Relaxed point defects in In4GeSe4 (Pa-3)

Each is one defect in a periodic cell, named by the atoms that it adds and removes. Nearby atoms may have rearranged, and its site needn't be the most stable one. Unless it was free, the lattice is the bulk crystal's, which may come from another functional.

One interstitial Be atom (BeGe8In32Se32, charge +2), loosely relaxed in r2SCAN:
73
Lattice="12.6857 0 0 0 12.6857 0 0 0 12.6857" pbc="T T T"
In 11.906 2.617 0.49
Be 1.27 5.576 0.496
In 7.186 9.186 0.518
In 9.114 5.906 0.634
In 9.859 12.149 0.763
Se 7.29 11.747 0.93
Se 9.389 2.102 0.954
Se 11.772 5.229 0.981
Se 9.706 8.472 0.955
Ge 1.284 1.186 1.303
Ge 5.18 7.676 1.322
Se 5.424 3.096 2.142
Se 0.977 9.384 2.178
Se 2.104 5.391 2.74
In 2.836 2.749 2.751
In 5.906 5.611 2.805
In 3.585 9.193 2.788
In 0.508 11.899 2.889
Se 4.222 11.768 3.077
Se 8.562 5.389 3.18
Se 10.56 11.713 3.273
In 9.16 2.787 3.541
In 6.866 11.959 3.514
In 12.169 5.578 3.595
In 9.882 9.131 3.573
Se 11.76 3.056 4.216
Se 7.296 9.441 4.204
Ge 7.618 1.287 5.08
Ge 11.425 7.631 5.107
Se 3.062 2.176 5.358
Se 5.369 5.395 5.352
Se 3.267 8.458 5.364
Se 0.97 11.728 5.451
In 2.825 5.862 5.568
In 3.539 12.21 5.595
In 5.583 2.824 5.855
In 0.764 9.16 5.867
In 11.866 3.474 6.849
In 7.096 9.89 6.848
In 9.127 0.488 7.111
In 9.898 6.837 7.129
Se 7.333 7.307 7.239
Se 11.7 0.923 7.309
Se 9.382 4.21 7.31
Se 9.618 10.54 7.299
Ge 1.213 5.019 7.557
Ge 5.071 11.441 7.622
Se 5.328 3.3 8.513
Se 0.958 9.548 8.529
In 2.727 3.524 9.129
In 0.485 7.031 9.133
In 3.547 9.902 9.128
In 5.795 0.778 9.182
Se 4.257 7.301 9.335
Se 2.106 0.954 9.453
Se 8.435 0.922 9.627
Se 10.57 7.262 9.667
In 6.902 7.107 9.79
In 12.153 0.732 9.872
In 9.117 3.486 9.887
In 9.898 9.87 9.878
Se 11.707 3.249 10.571
Se 7.322 9.59 10.559
Ge 7.571 5.071 11.333
Ge 11.386 11.407 11.416
Se 3.265 10.53 11.738
Se 5.336 1.032 11.753
Se 2.903 4.371 11.839
Se 1.144 7.337 11.762
In 3.786 7.022 11.872
In 2.803 0.473 11.954
In 5.54 3.581 12.229
In 0.733 9.956 12.283

One interstitial Be atom (BeGe8In32Se32), loosely relaxed in r2SCAN:
73
Lattice="12.6857 0 0 0 12.6857 0 0 0 12.6857" pbc="T T T"
Be 1.251 5.48 0.343
In 7.167 9.18 0.532
In 11.927 2.669 0.563
In 9.229 5.869 0.709
In 9.872 12.176 0.792
Se 7.305 11.756 0.94
Se 9.412 2.125 1.015
Se 9.692 8.486 0.954
Se 11.843 5.244 1.183
Ge 1.295 1.179 1.299
Ge 5.177 7.636 1.32
Se 5.532 3.011 2.121
Se 2.435 5.405 2.174
Se 0.974 9.385 2.198
In 2.915 2.791 2.621
In 5.866 5.557 2.814
In 3.579 9.109 2.859
In 0.529 11.908 2.911
Se 4.209 11.715 3.055
Se 8.521 5.421 3.235
Se 10.571 11.73 3.289
In 6.847 12.008 3.521
In 9.238 2.855 3.611
In 9.874 9.139 3.584
In 0.094 5.542 3.881
Se 7.271 9.483 4.193
Se 11.818 3.059 4.282
Ge 11.412 7.575 5.032
Ge 7.6 1.357 5.076
Se 3.054 2.161 5.255
Se 5.112 5.431 5.312
Se 3.211 8.453 5.423
In 2.464 5.837 5.458
Se 0.954 11.75 5.475
In 3.526 12.201 5.562
In 5.535 2.894 5.816
In 0.68 9.165 5.881
In 7.043 9.839 6.84
In 11.93 3.498 6.929
In 9.073 0.514 7.124
In 9.879 6.866 7.085
Se 7.283 7.253 7.228
Se 11.646 0.922 7.343
Se 9.406 4.213 7.325
Se 9.546 10.557 7.323
Ge 5.022 11.393 7.613
Ge 1.29 4.986 7.696
Se 5.312 3.238 8.473
Se 0.903 9.484 8.556
In 3.487 9.844 9.121
In 5.789 0.735 9.151
In 2.707 3.406 9.181
In 0.413 6.944 9.188
Se 4.258 7.263 9.349
Se 2.071 0.809 9.428
Se 8.417 0.936 9.656
Se 10.485 7.277 9.667
In 6.903 7.102 9.805
In 12.122 0.707 9.891
In 9.119 3.508 9.893
In 9.853 9.878 9.897
Se 11.699 3.222 10.632
Se 7.275 9.604 10.563
Ge 7.623 5.093 11.389
Ge 11.368 11.387 11.44
Se 5.307 0.993 11.719
Se 2.946 4.268 11.729
Se 1.125 7.306 11.749
Se 3.252 10.476 11.745
In 2.771 0.413 11.934
In 3.765 6.938 11.888
In 5.588 3.545 12.209
In 0.716 9.916 12.302

One interstitial Be atom (BeGe8In32Se32, charge +1, atomic moments summing to 0.6 μB), loosely relaxed in r2SCAN:
73
Lattice="12.6857 0 0 0 12.6857 0 0 0 12.6857" pbc="T T T"
In 11.9 2.597 0.492
Be 1.222 5.558 0.45
In 7.172 9.162 0.53
In 9.114 5.876 0.631
In 9.866 12.126 0.769
Se 7.297 11.727 0.937
Se 9.385 2.076 0.967
Se 11.747 5.204 0.972
Se 9.695 8.456 0.963
Ge 1.286 1.175 1.307
Ge 5.17 7.643 1.333
Se 5.418 3.084 2.163
Se 0.985 9.38 2.196
Se 2.094 5.402 2.593
In 2.82 2.768 2.748
In 5.911 5.598 2.847
In 3.596 9.18 2.814
In 0.512 11.892 2.901
Se 4.225 11.766 3.066
Se 8.568 5.371 3.183
Se 10.561 11.697 3.28
In 6.869 11.957 3.519
In 9.185 2.774 3.554
In 12.231 5.562 3.598
In 9.893 9.109 3.582
Se 11.775 3.049 4.232
Se 7.301 9.438 4.206
Ge 7.608 1.293 5.082
Ge 11.457 7.613 5.11
Se 3.056 2.167 5.352
Se 5.363 5.407 5.378
In 2.749 5.85 5.436
Se 3.32 8.495 5.387
Se 0.967 11.721 5.461
In 3.54 12.198 5.589
In 5.575 2.844 5.851
In 0.806 9.141 5.88
In 11.901 3.492 6.891
In 7.083 9.877 6.852
In 9.116 0.488 7.114
In 9.904 6.827 7.129
Se 7.334 7.297 7.245
Se 11.686 0.923 7.307
Se 9.385 4.2 7.304
Se 9.604 10.535 7.306
Ge 1.272 5.017 7.567
Ge 5.057 11.423 7.631
Se 5.323 3.265 8.505
Se 0.943 9.504 8.541
In 3.526 9.874 9.134
In 5.795 0.76 9.19
In 2.701 3.478 9.16
In 0.461 6.961 9.166
Se 4.254 7.28 9.348
Se 2.099 0.867 9.455
Se 8.434 0.908 9.637
Se 10.529 7.258 9.681
In 6.9 7.101 9.797
In 12.151 0.705 9.863
In 9.103 3.479 9.88
In 9.88 9.858 9.884
Se 11.694 3.218 10.58
Se 7.302 9.588 10.571
Ge 7.551 5.053 11.338
Ge 11.385 11.388 11.416
Se 5.328 1.016 11.764
Se 2.898 4.338 11.83
Se 1.14 7.331 11.769
Se 3.268 10.496 11.752
In 3.774 6.976 11.883
In 2.798 0.437 11.957
In 5.515 3.569 12.248
In 0.732 9.936 12.295
